Relaxed point defects in Ni8GeSi7 (P-1)

Each is one defect in a periodic cell, named by the atoms that it adds and removes. Nearby atoms may have rearranged, and its site needn't be the most stable one. Unless it was free, the lattice is the bulk crystal's, which may come from another functional.

One interstitial S atom (Ge4Ni32SSi28), relaxed in r2SCAN with the lattice free:
65
Lattice="-4.1599 3.8758 -6.6917 8.3616 -7.6981 0.0089 -7.1895 -7.641 0.0561" pbc="T T T"
Si 1.213 -6.525 -6.079
Ni -2.417 -4.866 -6.037
Si -2.5 -7.144 -5.868
Ni -4.646 -6.342 -5.858
Si 1.296 -3.404 -5.852
Si -3.319 -2.732 -5.856
Ni -6.464 -1.123 -5.902
Ni -4.974 1.294 -5.94
Si -2.68 -10.518 -5.792
Si -6.912 -6.616 -5.782
Ni -9.988 -4.937 -5.832
Si -6.517 -3.412 -5.82
Ni -8.771 -2.621 -5.832
Ni -0.983 -2.631 -5.762
Ni 1.272 -1.141 -5.842
Si -2.819 0.412 -5.842
Ni -0.438 -7.799 -5.448
Ni 1.868 -4.999 -4.316
Ni -6.206 -5.013 -4.183
Si -3.889 -4.817 -4.161
Si 4.044 -4.84 -4.172
Si -1.304 -4.247 -4.159
Ni -4.905 -2.653 -4.193
Ni 2.919 -2.706 -4.229
Si -0.329 -0.965 -4.158
Ge -4.899 -0.317 -4.168
Ni -1.317 1.2 -4.159
Ge -4.313 -7.994 -4.128
S 0.02 -6.091 -4.104
Si -8.485 -4.17 -4.107
Ni -2.589 -1.2 -4.148
Si 0.378 -9.194 -3.989
Ni -2.092 -8.898 -4.02
Ge 1.302 -3.458 -2.565
Ni -5.908 -8.758 -2.454
Si 5.477 -7.258 -2.505
Si -3.335 -2.773 -2.467
Ni -1.024 -2.646 -2.544
Ni -1.666 -12.642 -2.392
Ge 1.906 -11.152 -2.414
Si -2.744 -10.509 -2.431
Ni 1.876 -8.799 -2.357
Si -2.415 -7.241 -2.395
Si -6.897 -6.601 -2.449
Ni -4.643 -6.371 -2.424
Ni 3.276 -6.4 -2.423
Ni -0.498 -10.359 -2.311
Ni -2.419 -4.941 -2.303
Si 1.032 -6.684 -2.234
Ni 5.806 -8.834 -0.896
Si 0.106 -8.6 -0.872
Si -0.663 -4.212 -0.854
Si -0.273 -0.963 -0.873
Ni 3.444 -10.243 -0.782
Ni -2.116 -8.885 -0.785
Si -4.313 -8.034 -0.822
Si 3.548 -8.004 -0.772
Ni -0.818 -6.46 -0.805
Ni 7.033 -6.545 -0.805
Ni 1.598 -5.048 -0.778
Si -4.029 -4.816 -0.796
Si 3.861 -4.826 -0.791
Ni 2.862 -2.677 -0.818
Ni 2.091 -12.763 -0.678
Si -0.146 -11.934 -0.695
